Relaxed structures from a DFT study of P at the Σ5 (001) twist grain boundary in fcc Ir

They can include metastable forms and reference structures, such as a clean host or a free molecule. Learned potentials proposed many of the starting structures, and made any amorphous part.

A periodic cell (Ir139P), relaxed in r2SCAN with the first 20 atoms held:
140
Lattice="6.0794 6.0794 0 -6.0794 6.0794 0 -1.2228 -2.4329 27.4378" pbc="T T T"
Ir -0.001 0.001 0.864
Ir -0.001 6.08 0.864
Ir -1.23 2.445 1.172
Ir 1.23 3.635 1.172
Ir -2.444 4.85 1.172
Ir 3.635 4.849 1.172
Ir -3.634 7.31 1.171
Ir 2.445 7.31 1.171
Ir -1.23 8.524 1.172
Ir 1.23 9.714 1.172
Ir -1.815 -0.624 26.271
Ir -0.621 1.839 26.271
Ir -3.026 3.052 26.274
Ir 3.053 3.052 26.274
Ir -5.492 4.243 26.271
Ir 0.587 4.243 26.271
Ir -1.815 5.455 26.271
Ir -0.621 7.919 26.271
Ir -4.259 6.686 26.572
Ir 1.82 6.686 26.572
Ir 0.61 1.819 3.002
Ir -3.036 3.046 3.042
Ir 3.042 3.047 3.044
Ir -0.602 4.277 3.003
Ir -4.265 5.479 3.005
Ir 1.817 5.48 3.006
Ir -1.81 6.693 3.005
Ir 4.272 6.692 3.005
Ir 0.609 7.896 3.001
Ir -0.603 10.355 3.003
Ir 0.006 0.013 4.944
Ir -1.198 2.449 4.942
Ir 1.209 3.662 4.945
Ir -2.429 4.889 4.941
Ir 3.651 4.889 4.946
Ir 0.005 6.095 4.946
Ir -3.64 7.299 4.944
Ir 2.442 7.298 4.942
Ir -1.2 8.527 4.943
Ir 1.21 9.738 4.943
Ir 0.629 1.843 6.863
Ir -3.031 3.061 6.867
Ir 3.036 3.063 6.877
Ir -0.617 4.281 6.867
Ir -4.25 5.478 6.865
Ir 1.831 5.487 6.87
Ir -1.815 6.722 6.867
Ir 4.274 6.722 6.869
Ir 0.632 7.922 6.863
Ir -0.614 10.349 6.869
Ir 0.012 0.028 8.787
Ir -1.201 2.467 8.795
Ir 1.206 3.676 8.792
Ir -2.424 4.902 8.803
Ir 3.663 4.907 8.781
Ir 0.003 6.108 8.791
Ir -3.638 7.304 8.793
Ir 2.447 7.321 8.796
Ir -1.192 8.533 8.792
Ir 1.22 9.752 8.791
Ir -1.795 0.642 10.729
Ir 0.603 1.846 10.719
Ir -3.014 3.109 10.723
Ir 3.05 3.076 10.668
Ir -4.251 5.501 10.735
Ir 1.834 5.507 10.705
Ir -1.816 6.707 10.739
Ir 0.625 7.925 10.726
Ir -0.589 10.374 10.72
Ir -0.606 4.312 10.752
Ir 1.258 3.652 12.525
Ir 3.643 4.877 12.548
Ir 2.471 7.35 12.544
Ir -3.637 7.371 12.538
Ir -1.229 8.57 12.549
Ir -1.216 2.494 12.575
Ir -4.844 3.665 12.555
Ir 0.001 0.02 12.831
Ir 0.083 6.132 12.763
Ir -2.517 4.937 12.891
Ir 3.062 2.987 14.597
P -1.255 5.598 14.636
Ir -3.058 2.965 14.667
Ir -4.274 6.609 14.84
Ir -0.609 1.767 14.896
Ir -5.493 4.241 14.895
Ir 0.601 4.223 14.876
Ir 4.269 5.447 14.897
Ir 1.819 6.645 14.877
Ir -0.618 7.848 14.89
Ir -2.451 1.197 16.719
Ir 1.222 2.396 16.695
Ir -1.285 3.626 16.686
Ir -3.672 4.826 16.723
Ir 2.429 4.814 16.721
Ir -2.473 7.26 16.721
Ir 1.222 8.48 16.72
Ir -1.234 9.68 16.708
Ir -0.001 -0.024 16.762
Ir -0.036 6.029 16.768
Ir -3.05 3.012 18.647
Ir 3.023 3.013 18.644
Ir 0.589 4.215 18.645
Ir -1.858 5.442 18.637
Ir 1.823 6.657 18.65
Ir -0.619 7.876 18.648
Ir -1.845 -0.633 18.657
Ir -0.611 1.801 18.654
Ir -5.488 4.213 18.654
Ir -4.257 6.658 18.66
Ir -0.014 -0.016 20.574
Ir -2.446 1.202 20.573
Ir -4.883 2.398 20.579
Ir 1.199 2.405 20.583
Ir -1.23 3.632 20.565
Ir -3.658 4.843 20.578
Ir 2.427 4.829 20.567
Ir -0.009 6.046 20.579
Ir -2.438 7.282 20.576
Ir -1.214 9.712 20.563
Ir -1.833 -0.613 22.497
Ir -0.62 1.8 22.501
Ir -3.06 3.026 22.491
Ir 3.022 3.026 22.494
Ir -5.47 4.239 22.498
Ir 0.614 4.237 22.499
Ir -1.829 5.466 22.499
Ir -4.262 6.672 22.506
Ir 1.816 6.671 22.504
Ir -0.618 7.878 22.499
Ir 0.005 -0.006 24.442
Ir -2.451 1.207 24.439
Ir -4.866 2.415 24.444
Ir 1.212 2.412 24.444
Ir -1.225 3.638 24.398
Ir -3.654 4.865 24.434
Ir 2.427 4.864 24.437
Ir 0.006 6.071 24.44
Ir -2.447 7.288 24.439
Ir -1.221 9.719 24.397

A periodic cell (Ir139P), relaxed in r2SCAN with the first 20 atoms held:
140
Lattice="6.0794 6.0794 0 -6.0794 6.0794 0 -1.2228 -2.4329 27.4378" pbc="T T T"
Ir -0.001 0.001 0.864
Ir -0.001 6.08 0.864
Ir -1.23 2.445 1.172
Ir 1.23 3.635 1.172
Ir -2.444 4.85 1.172
Ir 3.635 4.849 1.172
Ir -3.634 7.31 1.171
Ir 2.445 7.31 1.171
Ir -1.23 8.524 1.172
Ir 1.23 9.714 1.172
Ir -1.815 -0.624 26.271
Ir -0.621 1.839 26.271
Ir -3.026 3.052 26.274
Ir 3.053 3.052 26.274
Ir -5.492 4.243 26.271
Ir 0.587 4.243 26.271
Ir -1.815 5.455 26.271
Ir -0.621 7.919 26.271
Ir -4.259 6.686 26.572
Ir 1.82 6.686 26.572
Ir 0.614 1.81 3.004
Ir -3.034 3.037 3.042
Ir 3.048 3.038 3.043
Ir -0.599 4.267 3.004
Ir -4.26 5.471 3.002
Ir 1.821 5.471 3.003
Ir -1.804 6.685 3.004
Ir 4.277 6.683 3.004
Ir 0.612 7.888 3.003
Ir -0.598 10.344 3.005
Ir 0.016 -0.004 4.946
Ir -1.189 2.43 4.942
Ir 1.22 3.642 4.944
Ir -2.421 4.871 4.943
Ir 3.661 4.871 4.944
Ir 0.013 6.075 4.944
Ir -3.631 7.282 4.944
Ir 2.45 7.28 4.942
Ir -1.191 8.509 4.947
Ir 1.219 9.719 4.943
Ir 0.644 1.817 6.867
Ir -3.018 3.033 6.867
Ir 3.064 3.045 6.878
Ir -0.602 4.251 6.865
Ir -4.236 5.45 6.864
Ir 1.844 5.453 6.864
Ir -1.81 6.695 6.867
Ir 4.282 6.696 6.867
Ir 0.644 7.887 6.869
Ir -0.592 10.33 6.871
Ir 0.029 -0.001 8.791
Ir -1.177 2.426 8.803
Ir 1.225 3.64 8.793
Ir -2.405 4.86 8.792
Ir 3.677 4.875 8.792
Ir 0.029 6.069 8.787
Ir -3.626 7.272 8.793
Ir 2.467 7.281 8.795
Ir -1.172 8.496 8.781
Ir 1.243 9.712 8.795
Ir 0.629 1.817 10.74
Ir -2.972 3.016 10.721
Ir 3.076 3.032 10.669
Ir -0.579 4.251 10.738
Ir -4.234 5.457 10.725
Ir 1.847 5.478 10.719
Ir -1.785 6.669 10.719
Ir 0.643 7.876 10.729
Ir -0.571 10.327 10.705
Ir -1.768 0.608 10.752
Ir -4.808 3.612 12.544
Ir 1.294 3.642 12.537
Ir 3.652 4.823 12.526
Ir -1.2 8.514 12.546
Ir -2.415 4.845 12.556
Ir -3.584 7.312 12.551
Ir 2.495 7.3 12.576
Ir 0.054 -0.083 12.76
Ir 0.024 6.081 12.832
Ir -1.138 2.519 12.893
P -0.488 1.247 14.635
Ir 2.983 3.01 14.598
Ir -3.117 3.052 14.668
Ir 0.523 4.265 14.842
Ir -5.518 4.252 14.883
Ir -1.842 5.487 14.894
Ir 4.222 5.469 14.876
Ir -4.315 6.69 14.886
Ir 1.762 6.681 14.889
Ir -0.638 7.886 14.9
Ir -2.46 1.276 16.688
Ir 1.182 2.464 16.723
Ir -1.258 3.662 16.719
Ir -3.683 4.854 16.722
Ir 2.392 4.855 16.694
Ir -2.482 7.303 16.713
Ir 1.198 8.522 16.718
Ir -1.273 9.721 16.718
Ir -0.052 0.032 16.768
Ir -0.027 6.077 16.76
Ir -1.869 -0.592 18.642
Ir -0.641 1.851 18.637
Ir -3.07 3.044 18.648
Ir 3.008 3.049 18.643
Ir -5.504 4.25 18.644
Ir 0.578 4.253 18.652
Ir -1.87 5.484 18.654
Ir -4.286 6.694 18.658
Ir 1.799 6.685 18.66
Ir -0.638 7.918 18.658
Ir -0.028 -0.003 20.579
Ir -2.451 1.232 20.573
Ir -4.896 2.439 20.574
Ir 1.183 2.429 20.577
Ir -1.241 3.661 20.57
Ir -3.676 4.869 20.578
Ir 2.41 4.87 20.582
Ir -0.01 6.081 20.574
Ir -2.451 7.296 20.57
Ir -1.256 9.733 20.559
Ir -1.841 -0.596 22.5
Ir -0.63 1.817 22.499
Ir -3.069 3.048 22.492
Ir 3.009 3.046 22.495
Ir -5.48 4.256 22.498
Ir 0.6 4.255 22.502
Ir -1.838 5.487 22.497
Ir -4.272 6.691 22.503
Ir 1.807 6.692 22.505
Ir -0.629 7.9 22.497
Ir -0.002 0.002 24.439
Ir -2.457 1.219 24.441
Ir -4.872 2.425 24.437
Ir 1.208 2.422 24.437
Ir -1.227 3.649 24.396
Ir -3.658 4.875 24.443
Ir 2.42 4.877 24.443
Ir -0.001 6.084 24.44
Ir -2.456 7.296 24.441
Ir -1.229 9.726 24.398

A periodic cell (Ir139P), relaxed in r2SCAN with the first 20 atoms held:
140
Lattice="6.0794 6.0794 0 -6.0794 6.0794 0 -1.2228 -2.4329 27.4378" pbc="T T T"
Ir -0.001 0.001 0.864
Ir -0.001 6.08 0.864
Ir -1.23 2.445 1.172
Ir 1.23 3.635 1.172
Ir -2.444 4.85 1.172
Ir 3.635 4.849 1.172
Ir -3.634 7.31 1.171
Ir 2.445 7.31 1.171
Ir -1.23 8.524 1.172
Ir 1.23 9.714 1.172
Ir -1.815 -0.624 26.271
Ir -0.621 1.839 26.271
Ir -3.026 3.052 26.274
Ir 3.053 3.052 26.274
Ir -5.492 4.243 26.271
Ir 0.587 4.243 26.271
Ir -1.815 5.455 26.271
Ir -0.621 7.919 26.271
Ir -4.259 6.686 26.572
Ir 1.82 6.686 26.572
Ir 0.604 1.802 3.002
Ir -3.041 3.033 3.043
Ir 3.038 3.034 3.042
Ir -0.607 4.259 3.003
Ir -4.267 5.466 3.005
Ir 1.81 5.467 3.005
Ir -1.812 6.68 3.004
Ir 4.265 6.679 3.006
Ir 0.605 7.883 3.003
Ir -0.607 10.341 3.001
Ir -0.002 -0.015 4.946
Ir -1.207 2.418 4.945
Ir 1.201 3.63 4.943
Ir -2.436 4.86 4.944
Ir 3.641 4.861 4.942
Ir -0.003 6.067 4.944
Ir -3.647 7.269 4.942
Ir 2.431 7.271 4.946
Ir -1.208 8.5 4.943
Ir 1.203 9.712 4.944
Ir 0.62 1.799 6.867
Ir -3.033 3.015 6.877
Ir 3.035 3.019 6.867
Ir -0.626 4.236 6.864
Ir -4.261 5.436 6.868
Ir 1.809 5.436 6.87
Ir -1.826 6.68 6.864
Ir 4.252 6.671 6.87
Ir 0.618 7.888 6.867
Ir -0.629 10.315 6.864
Ir 0.001 -0.029 8.79
Ir -1.202 2.402 8.793
Ir 1.205 3.612 8.795
Ir 3.635 4.836 8.796
Ir -2.438 4.854 8.793
Ir -0.008 6.051 8.787
Ir -3.652 7.257 8.803
Ir 2.419 7.251 8.78
Ir -1.216 8.484 8.791
Ir 1.196 9.705 8.792
Ir -1.83 0.571 10.704
Ir -3.044 3.002 10.668
Ir 3.019 2.969 10.724
Ir -0.599 4.234 10.72
Ir 1.799 5.437 10.729
Ir -4.26 5.451 10.74
Ir -1.826 6.657 10.736
Ir 0.594 7.864 10.721
Ir -0.621 10.313 10.724
Ir 0.61 1.769 10.751
Ir -1.25 2.428 12.525
Ir -4.844 3.589 12.548
Ir -2.438 4.786 12.537
Ir 3.615 4.807 12.543
Ir 2.443 7.281 12.55
Ir 1.224 3.585 12.576
Ir -1.228 8.494 12.554
Ir -0.078 -0.054 12.759
Ir 0.009 6.056 12.832
Ir -3.556 7.218 12.902
Ir -3.073 3.091 14.597
P -4.838 6.56 14.634
Ir 3.046 3.115 14.668
Ir -1.817 5.55 14.841
Ir -0.617 1.855 14.88
Ir -5.475 4.307 14.889
Ir 0.593 4.311 14.894
Ir 4.248 5.514 14.88
Ir 1.798 6.713 14.895
Ir -0.602 7.917 14.897
Ir -2.444 1.263 16.723
Ir 1.272 2.454 16.69
Ir -1.232 3.682 16.693
Ir -3.619 4.897 16.723
Ir 2.437 4.881 16.719
Ir -2.423 7.331 16.723
Ir 1.224 8.555 16.71
Ir -1.232 9.756 16.717
Ir 0.029 0.052 16.767
Ir -0.007 6.106 16.762
Ir -1.834 -0.577 18.643
Ir -0.599 1.862 18.645
Ir -3.037 3.064 18.645
Ir 3.037 3.066 18.647
Ir -5.469 4.28 18.648
Ir -4.233 6.716 18.645
Ir 0.602 4.277 18.655
Ir -1.833 5.501 18.654
Ir 1.833 6.712 18.666
Ir -0.601 7.944 18.653
Ir 0.002 0.017 20.579
Ir -2.432 1.259 20.567
Ir -4.882 2.443 20.572
Ir 1.213 2.445 20.572
Ir -1.215 3.673 20.575
Ir -3.646 4.885 20.576
Ir 2.443 4.886 20.575
Ir 0.007 6.08 20.574
Ir -2.425 7.324 20.577
Ir -1.216 9.759 20.571
Ir -1.821 -0.582 22.5
Ir -0.614 1.829 22.499
Ir -3.053 3.059 22.495
Ir 3.03 3.058 22.492
Ir -5.462 4.267 22.498
Ir 0.62 4.265 22.501
Ir -1.824 5.497 22.502
Ir -4.256 6.702 22.504
Ir 1.826 6.703 22.503
Ir -0.61 7.905 22.498
Ir 0.009 0.009 24.441
Ir -2.448 1.223 24.441
Ir -4.864 2.429 24.437
Ir 1.218 2.431 24.437
Ir -1.218 3.653 24.401
Ir -3.652 4.88 24.437
Ir 2.43 4.882 24.436
Ir 0.01 6.087 24.442
Ir -2.446 7.301 24.439
Ir -1.22 9.732 24.401

A periodic cell (Ir139P), relaxed in r2SCAN with the first 20 atoms held:
140
Lattice="6.0794 6.0794 0 -6.0794 6.0794 0 -1.2228 -2.4329 27.4378" pbc="T T T"
Ir -0.001 0.001 0.864
Ir -0.001 6.08 0.864
Ir -1.23 2.445 1.172
Ir 1.23 3.635 1.172
Ir -2.444 4.85 1.172
Ir 3.635 4.849 1.172
Ir -3.634 7.31 1.171
Ir 2.445 7.31 1.171
Ir -1.23 8.524 1.172
Ir 1.23 9.714 1.172
Ir -1.815 -0.624 26.271
Ir -0.621 1.839 26.271
Ir -3.026 3.052 26.274
Ir 3.053 3.052 26.274
Ir -5.492 4.243 26.271
Ir 0.587 4.243 26.271
Ir -1.815 5.455 26.271
Ir -0.621 7.919 26.271
Ir -4.259 6.686 26.572
Ir 1.82 6.686 26.572
Ir 0.599 1.806 3.002
Ir -3.046 3.038 3.043
Ir 3.033 3.039 3.044
Ir -0.612 4.265 3
Ir -4.272 5.471 3.006
Ir 1.805 5.473 3.004
Ir -1.818 6.687 3.006
Ir 4.259 6.684 3.006
Ir 0.6 7.89 3.002
Ir -0.611 10.347 2.998
Ir -0.013 -0.005 4.946
Ir -1.216 2.43 4.943
Ir 1.191 3.644 4.943
Ir -2.449 4.873 4.94
Ir 3.63 4.871 4.944
Ir -0.015 6.078 4.944
Ir -3.659 7.282 4.943
Ir 2.42 7.279 4.945
Ir -1.218 8.512 4.946
Ir 1.194 9.72 4.944
Ir 0.602 1.814 6.868
Ir -3.045 3.031 6.876
Ir 3.016 3.036 6.871
Ir -0.64 4.252 6.86
Ir -4.277 5.451 6.865
Ir 1.788 5.458 6.875
Ir -1.841 6.696 6.865
Ir 4.238 6.687 6.867
Ir 0.603 7.91 6.87
Ir -0.645 10.332 6.865
Ir -0.024 -0.004 8.786
Ir -1.234 2.434 8.787
Ir 1.177 3.633 8.798
Ir -2.457 4.869 8.79
Ir 3.62 4.869 8.798
Ir -0.026 6.07 8.791
Ir -3.676 7.267 8.804
Ir 2.407 7.279 8.784
Ir -1.238 8.504 8.792
Ir 1.175 9.716 8.788
Ir -1.837 0.595 10.723
Ir -3.062 3.043 10.683
Ir 2.992 3.007 10.675
Ir -0.639 4.268 10.749
Ir -4.294 5.458 10.719
Ir 1.772 5.478 10.72
Ir -1.854 6.653 10.72
Ir 0.564 7.891 10.731
Ir -0.633 10.348 10.72
Ir 0.582 1.763 10.751
Ir -1.267 2.44 12.548
Ir -4.875 3.634 12.546
Ir 2.415 7.314 12.544
Ir 1.189 3.648 12.566
Ir -2.511 4.854 12.6
Ir 3.606 4.865 12.559
Ir -1.262 8.511 12.553
Ir -0.07 -0.013 12.772
Ir -0.046 6.108 12.847
P -3.512 7.871 12.802
Ir -4.181 6.603 14.541
Ir -3.024 3.037 14.613
Ir 3.083 3.118 14.681
Ir -0.555 1.818 14.868
Ir -5.459 4.274 14.886
Ir 0.605 4.295 14.916
Ir -1.751 5.479 14.904
Ir 4.305 5.507 14.894
Ir 1.829 6.684 14.89
Ir -0.556 7.887 14.895
Ir 0.064 0.025 16.72
Ir -2.403 1.239 16.713
Ir 1.267 2.431 16.689
Ir -1.198 3.642 16.72
Ir -3.627 4.871 16.706
Ir 2.46 4.876 16.738
Ir -2.417 7.3 16.702
Ir 1.251 8.526 16.72
Ir -1.2 9.744 16.712
Ir 0.032 6.088 16.775
Ir -1.802 -0.592 18.646
Ir -0.578 1.835 18.646
Ir -3.018 3.05 18.647
Ir 3.062 3.041 18.643
Ir 0.633 4.246 18.65
Ir -5.449 4.258 18.649
Ir -1.82 5.481 18.648
Ir -4.223 6.693 18.646
Ir -0.591 7.925 18.648
Ir 1.86 6.701 18.667
Ir 0.018 -0.001 20.582
Ir -2.41 1.239 20.573
Ir -4.862 2.429 20.574
Ir 1.227 2.428 20.575
Ir -1.199 3.659 20.57
Ir -3.632 4.871 20.576
Ir 2.458 4.872 20.572
Ir 0.021 6.068 20.572
Ir -2.41 7.309 20.574
Ir -1.2 9.742 20.57
Ir -1.811 -0.592 22.501
Ir -0.599 1.819 22.5
Ir -3.042 3.048 22.494
Ir 3.041 3.047 22.492
Ir -5.452 4.256 22.5
Ir 0.631 4.255 22.498
Ir -1.811 5.485 22.498
Ir -4.243 6.692 22.505
Ir 1.835 6.692 22.501
Ir -0.601 7.896 22.499
Ir 0.016 0.005 24.443
Ir -2.442 1.218 24.439
Ir -4.858 2.424 24.437
Ir 1.223 2.425 24.437
Ir -1.213 3.648 24.399
Ir -3.644 4.874 24.437
Ir 2.436 4.876 24.436
Ir 0.016 6.082 24.442
Ir -2.44 7.296 24.438
Ir -1.215 9.728 24.4

A periodic cell (Ir139P), relaxed in r2SCAN with the first 20 atoms held:
140
Lattice="6.0794 6.0794 0 -6.0794 6.0794 0 -1.2228 -2.4329 27.4378" pbc="T T T"
Ir -0.001 0.001 0.864
Ir -0.001 6.08 0.864
Ir -1.23 2.445 1.172
Ir 1.23 3.635 1.172
Ir -2.444 4.85 1.172
Ir 3.635 4.849 1.172
Ir -3.634 7.31 1.171
Ir 2.445 7.31 1.171
Ir -1.23 8.524 1.172
Ir 1.23 9.714 1.172
Ir -1.815 -0.624 26.271
Ir -0.621 1.839 26.271
Ir -3.026 3.052 26.274
Ir 3.053 3.052 26.274
Ir -5.492 4.243 26.271
Ir 0.587 4.243 26.271
Ir -1.815 5.455 26.271
Ir -0.621 7.919 26.271
Ir -4.259 6.686 26.572
Ir 1.82 6.686 26.572
Ir 0.614 1.811 2.998
Ir -3.032 3.042 3.043
Ir 3.047 3.041 3.045
Ir -0.598 4.269 3.002
Ir -4.257 5.474 3.007
Ir 1.82 5.472 3.006
Ir -1.802 6.686 3.003
Ir 4.276 6.688 3.005
Ir 0.614 7.893 2.999
Ir -0.597 10.351 3.003
Ir 0.016 0.006 4.946
Ir -1.191 2.44 4.944
Ir 1.22 3.648 4.946
Ir -2.418 4.881 4.945
Ir 3.662 4.877 4.943
Ir 0.017 6.082 4.944
Ir -3.627 7.288 4.944
Ir 2.451 7.287 4.94
Ir -1.189 8.516 4.944
Ir 1.218 9.73 4.943
Ir 0.648 1.827 6.864
Ir -3.032 3.049 6.876
Ir 3.065 3.044 6.871
Ir -0.6 4.249 6.871
Ir -4.235 5.472 6.868
Ir 1.844 5.463 6.866
Ir -1.785 6.7 6.875
Ir 4.279 6.708 6.864
Ir 0.643 7.907 6.859
Ir -0.6 10.345 6.869
Ir 0.027 0.004 8.787
Ir -1.172 2.443 8.788
Ir 1.241 3.654 8.792
Ir -2.406 4.879 8.784
Ir 3.678 4.892 8.803
Ir 0.027 6.089 8.791
Ir -3.618 7.289 8.798
Ir 2.46 7.29 8.79
Ir -1.175 8.525 8.798
Ir 1.237 9.724 8.787
Ir -1.784 0.621 10.719
Ir 0.636 1.812 10.721
Ir -3.013 3.035 10.682
Ir 3.091 3.072 10.675
Ir -0.561 4.269 10.731
Ir -4.24 5.485 10.723
Ir 1.855 5.506 10.719
Ir -1.77 6.681 10.72
Ir 0.643 7.892 10.748
Ir -0.58 10.398 10.751
Ir -1.199 2.446 12.546
Ir -4.806 3.64 12.548
Ir -2.41 4.845 12.543
Ir 1.268 3.648 12.552
Ir -3.602 7.294 12.56
Ir 2.516 7.304 12.6
Ir -1.183 8.51 12.566
Ir 0.074 0.009 12.775
P 3.52 4.287 12.802
Ir 0.056 6.048 12.845
Ir 4.175 5.557 14.545
Ir -3.065 3.042 14.613
Ir 2.986 2.961 14.68
Ir -0.632 1.805 14.886
Ir -5.538 4.26 14.867
Ir 0.544 4.272 14.892
Ir -1.839 5.477 14.892
Ir -4.316 6.653 14.893
Ir 1.742 6.68 14.901
Ir -0.617 7.862 14.918
Ir -0.07 -0.021 16.722
Ir -2.463 1.207 16.706
Ir 1.191 2.413 16.716
Ir -1.259 3.631 16.717
Ir -3.69 4.839 16.712
Ir 2.404 4.857 16.703
Ir -2.472 7.283 16.737
Ir 1.19 8.515 16.722
Ir -1.277 9.728 16.685
Ir -0.038 6.073 16.775
Ir -1.866 -0.614 18.639
Ir -0.638 1.819 18.649
Ir -3.074 3.029 18.647
Ir 3.006 3.037 18.644
Ir -5.511 4.242 18.645
Ir 0.583 4.233 18.649
Ir -0.641 7.911 18.649
Ir -1.871 5.458 18.66
Ir -4.287 6.671 18.652
Ir 1.81 6.678 18.655
Ir -0.024 -0.015 20.582
Ir -2.45 1.218 20.576
Ir -4.896 2.418 20.578
Ir 1.183 2.414 20.578
Ir -1.233 3.648 20.566
Ir -3.672 4.849 20.573
Ir 2.408 4.858 20.574
Ir -0.027 6.076 20.572
Ir -2.46 7.296 20.572
Ir -1.244 9.728 20.567
Ir -1.841 -0.602 22.5
Ir -0.628 1.81 22.5
Ir -3.067 3.038 22.494
Ir 3.01 3.038 22.493
Ir -5.479 4.247 22.499
Ir 0.602 4.249 22.498
Ir -1.84 5.477 22.496
Ir -4.273 6.682 22.506
Ir 1.805 6.684 22.503
Ir -0.631 7.889 22.498
Ir 0.001 -0.002 24.441
Ir -2.456 1.213 24.441
Ir -4.872 2.419 24.441
Ir 1.209 2.42 24.441
Ir -1.227 3.644 24.396
Ir -3.658 4.87 24.436
Ir 2.42 4.872 24.436
Ir -0.001 6.078 24.441
Ir -2.457 7.291 24.44
Ir -1.229 9.722 24.397

A periodic cell (Ir139P), relaxed in r2SCAN with the first 20 atoms held:
140
Lattice="6.0794 6.0794 0 -6.0794 6.0794 0 -1.2228 -2.4329 27.4378" pbc="T T T"
Ir -0.001 0.001 0.864
Ir -0.001 6.08 0.864
Ir -1.23 2.445 1.172
Ir 1.23 3.635 1.172
Ir -2.444 4.85 1.172
Ir 3.635 4.849 1.172
Ir -3.634 7.31 1.171
Ir 2.445 7.31 1.171
Ir -1.23 8.524 1.172
Ir 1.23 9.714 1.172
Ir -1.815 -0.624 26.271
Ir -0.621 1.839 26.271
Ir -3.026 3.052 26.274
Ir 3.053 3.052 26.274
Ir -5.492 4.243 26.271
Ir 0.587 4.243 26.271
Ir -1.815 5.455 26.271
Ir -0.621 7.919 26.271
Ir -4.259 6.686 26.572
Ir 1.82 6.686 26.572
Ir 0.601 1.812 3.003
Ir -3.047 3.041 3.043
Ir 3.034 3.043 3.042
Ir -0.612 4.269 3.005
Ir -4.273 5.474 3.004
Ir 1.804 5.476 3.004
Ir -1.817 6.688 3.002
Ir 4.259 6.688 3.002
Ir 0.599 7.893 3.005
Ir -0.611 10.35 3.003
Ir -0.012 0.004 4.943
Ir -1.218 2.437 4.944
Ir 1.191 3.649 4.941
Ir -2.447 4.876 4.944
Ir 3.632 4.879 4.942
Ir -0.014 6.083 4.946
Ir -3.657 7.287 4.943
Ir 2.42 7.288 4.944
Ir -1.217 8.519 4.943
Ir 1.192 9.729 4.946
Ir 0.604 1.828 6.864
Ir -3.061 3.034 6.878
Ir 3.02 3.046 6.867
Ir -0.641 4.262 6.868
Ir -4.268 5.464 6.867
Ir 1.801 5.462 6.867
Ir -1.841 6.709 6.863
Ir 4.238 6.705 6.863
Ir 0.594 7.908 6.87
Ir -0.642 10.351 6.87
Ir -0.025 0.01 8.787
Ir -1.222 2.439 8.793
Ir 1.18 3.652 8.802
Ir -2.451 4.886 8.793
Ir 3.614 4.877 8.794
Ir -0.026 6.08 8.791
Ir -3.672 7.297 8.792
Ir 2.404 7.283 8.792
Ir -1.24 8.525 8.796
Ir 1.175 9.742 8.781
Ir -1.845 0.601 10.718
Ir 0.582 1.828 10.737
Ir -3.073 3.044 10.668
Ir 2.975 3.063 10.722
Ir -0.626 4.262 10.739
Ir -4.292 5.489 10.718
Ir -1.843 6.702 10.725
Ir 0.575 7.911 10.707
Ir -0.639 10.363 10.729
Ir 1.771 5.47 10.754
Ir -1.288 2.438 12.536
Ir -4.873 3.645 12.546
Ir -2.49 4.846 12.549
Ir 2.434 7.334 12.528
Ir -1.265 8.547 12.544
Ir 3.591 4.858 12.574
Ir -3.661 7.313 12.556
Ir -0.015 -0.006 12.834
Ir -0.05 6.16 12.761
Ir 1.142 3.562 12.891
Ir -2.99 3.071 14.596
P 0.483 4.831 14.635
Ir 3.109 3.028 14.67
Ir -0.537 1.811 14.844
Ir -5.454 4.271 14.899
Ir -1.774 5.471 14.887
Ir 4.306 5.478 14.891
Ir -4.247 6.673 14.892
Ir 1.846 6.693 14.875
Ir -0.573 7.904 14.885
Ir -2.404 1.223 16.694
Ir 1.25 2.415 16.722
Ir -1.19 3.614 16.718
Ir 2.447 4.801 16.686
Ir -3.61 4.853 16.713
Ir -2.41 7.302 16.723
Ir 1.264 8.516 16.723
Ir -1.206 9.715 16.716
Ir 0.021 0.003 16.76
Ir 0.043 6.05 16.77
Ir -3.018 3.029 18.644
Ir 3.058 3.034 18.648
Ir 0.633 4.228 18.637
Ir 1.858 6.672 18.65
Ir -0.584 7.908 18.644
Ir -1.81 -0.605 18.653
Ir -0.586 1.826 18.651
Ir -5.45 4.24 18.659
Ir -1.805 5.465 18.651
Ir -4.22 6.675 18.66
Ir 0.004 -0.017 20.574
Ir -2.412 1.218 20.582
Ir -4.839 2.423 20.567
Ir 1.224 2.416 20.578
Ir -1.199 3.648 20.569
Ir -3.63 4.873 20.571
Ir 2.449 4.856 20.573
Ir 0.021 6.067 20.579
Ir -2.407 7.298 20.577
Ir -1.199 9.718 20.566
Ir -1.813 -0.602 22.5
Ir -0.6 1.811 22.502
Ir -3.039 3.04 22.493
Ir 3.04 3.037 22.491
Ir -5.45 4.245 22.498
Ir 0.631 4.249 22.499
Ir -1.812 5.478 22.498
Ir -4.247 6.682 22.502
Ir 1.835 6.685 22.505
Ir -0.598 7.889 22.499
Ir 0.014 -0.001 24.442
Ir -2.441 1.213 24.444
Ir -4.857 2.422 24.438
Ir 1.22 2.419 24.436
Ir -1.215 3.647 24.397
Ir -3.645 4.871 24.437
Ir 2.436 4.868 24.437
Ir 0.018 6.08 24.442
Ir -2.441 7.294 24.445
Ir -1.215 9.723 24.396
